Relaxed structures: Im-3m Na(110) on P63/mmc Tl(0001)

5 cells of Na(110) on 6 of Tl(0001), with [1-13] along [11-20]; the film is strained by +2.4% and +0.4% in the plane and −1.1% along its normal. The learned potential PET-MAD placed the film on the substrate, for up to three pairs of terminations. DFT then relaxed up to 6 Å on each side of the interface, with the rest of the substrate held and the rest of the film rigid, and the same atoms of each slab alone.

The interface (Na20Tl30), relaxed in r2SCAN+rVV10:
50
Lattice="-6.9977 0 0 1.7494 -9.0903 0 0 0 35.84" pbc="T T F"
Tl -3.5 -8.082 6.684
Tl -0.001 -8.082 6.684
Tl -5.25 -5.052 6.684
Tl -1.751 -5.052 6.684
Tl -3.5 -2.022 6.684
Tl -0.001 -2.022 6.684
Tl -5.249 -7.074 9.494
Tl -1.75 -7.074 9.494
Tl -3.5 -4.044 9.494
Tl -0.001 -4.044 9.494
Tl -5.249 -1.014 9.494
Tl -1.75 -1.014 9.494
Tl -3.499 -8.08 12.254
Tl 0 -8.08 12.254
Tl -5.248 -5.05 12.254
Tl -1.749 -5.05 12.254
Tl -3.499 -2.02 12.254
Tl 0 -2.02 12.254
Tl -5.15 -7.008 14.973
Tl -1.627 -6.942 15.015
Tl -3.421 -3.997 15.04
Tl 0.117 -3.953 15.046
Tl -2.021 -0.937 15.033
Tl -5.472 -0.897 15.082
Tl 0.364 -8.214 17.669
Tl -3.016 -8.018 17.716
Tl -5.292 -5.302 17.747
Tl -0.406 -2.089 17.701
Tl -1.673 -5.014 17.791
Tl -4.065 -2.28 17.759
Na 0.496 -3.568 20.344
Na -2.526 -1.493 20.335
Na -6.051 -0.032 20.305
Na -0.367 -6.933 20.405
Na -3.483 -5.342 20.417
Na -2.215 -8.064 23.293
Na -1.472 -4.398 23.329
Na -4.611 -2.593 23.286
Na -5.348 -6.248 23.368
Na -0.777 -0.771 23.399
Na -4.098 -8.979 26.324
Na -0.249 -7.161 26.324
Na -3.398 -5.343 26.324
Na 0.451 -3.525 26.324
Na -2.698 -1.707 26.324
Na -2.173 -8.066 29.248
Na -5.322 -6.248 29.248
Na -1.473 -4.43 29.248
Na -4.622 -2.612 29.248
Na -0.774 -0.794 29.248

The strained slab of Im-3m Na(110) alone (Na20), relaxed in r2SCAN+rVV10:
20
Lattice="-6.9977 0 0 1.7494 -9.0903 0 0 0 22.4" pbc="T T F"
Na -4.085 -8.985 6.849
Na -0.232 -7.167 6.84
Na -3.391 -5.348 6.84
Na 0.463 -3.532 6.837
Na -2.688 -1.712 6.841
Na -2.163 -8.07 9.714
Na -5.312 -6.266 9.712
Na -1.46 -4.441 9.714
Na -4.611 -2.63 9.716
Na -0.769 -0.813 9.718
Na -4.085 -8.995 12.639
Na -0.236 -7.177 12.639
Na -3.385 -5.359 12.639
Na 0.464 -3.541 12.639
Na -2.685 -1.723 12.639
Na -2.16 -8.082 15.563
Na -5.309 -6.264 15.563
Na -1.46 -4.446 15.563
Na -4.609 -2.628 15.563
Na -0.76 -0.81 15.563
